Relaxed point defects in Mn2Rh3Bi (P-3m1)

Each is one defect in a periodic cell, named by the atoms that it adds and removes. Nearby atoms may have rearranged, and its site needn't be the most stable one. Unless it was free, the lattice is the bulk crystal's, which may come from another functional.

One interstitial H atom (Bi6HMn12Rh18, net moment 56.1 μB), relaxed in r2SCAN with the lattice free:
37
Lattice="-6.4933 -3.9679 -0.142 6.4932 -3.968 -0.142 0.0001 0.4111 11.0001" pbc="T T T"
Mn -2.185 -3.975 -0.12
H 0.002 -3.975 -0.12
Mn 2.189 -3.975 -0.12
Mn 0.002 -0.007 0.022
Rh -4.326 -2.67 0.792
Rh 4.33 -2.671 0.792
Rh 0.002 -2.574 0.849
Mn 0.002 -5.325 1.549
Mn -2.18 -1.312 1.688
Mn 2.185 -1.312 1.688
Rh -2.149 -3.995 2.543
Rh 2.153 -3.995 2.543
Rh 0.002 -0.034 2.686
Bi -4.318 -2.619 3.542
Bi 4.322 -2.619 3.542
Bi 0.002 -2.615 3.587
Rh 0.002 -5.232 4.374
Rh -2.165 -1.243 4.551
Rh 2.169 -1.243 4.551
Mn -2.16 -3.769 5.38
Mn 2.164 -3.769 5.38
Mn 0.002 0.199 5.522
Rh -2.165 -6.295 6.21
Rh 2.169 -6.295 6.21
Rh 0.002 -2.306 6.387
Bi -4.318 -4.919 7.218
Bi 0.002 -4.923 7.174
Bi 4.322 -4.919 7.218
Rh 0.002 -7.505 8.074
Rh -2.149 -3.544 8.218
Rh 2.153 -3.544 8.218
Mn -2.18 -6.226 9.073
Mn 2.185 -6.226 9.073
Mn 0.002 -2.213 9.212
Rh 0.002 -4.964 9.911
Rh -4.326 -4.868 9.969
Rh 4.33 -4.868 9.969
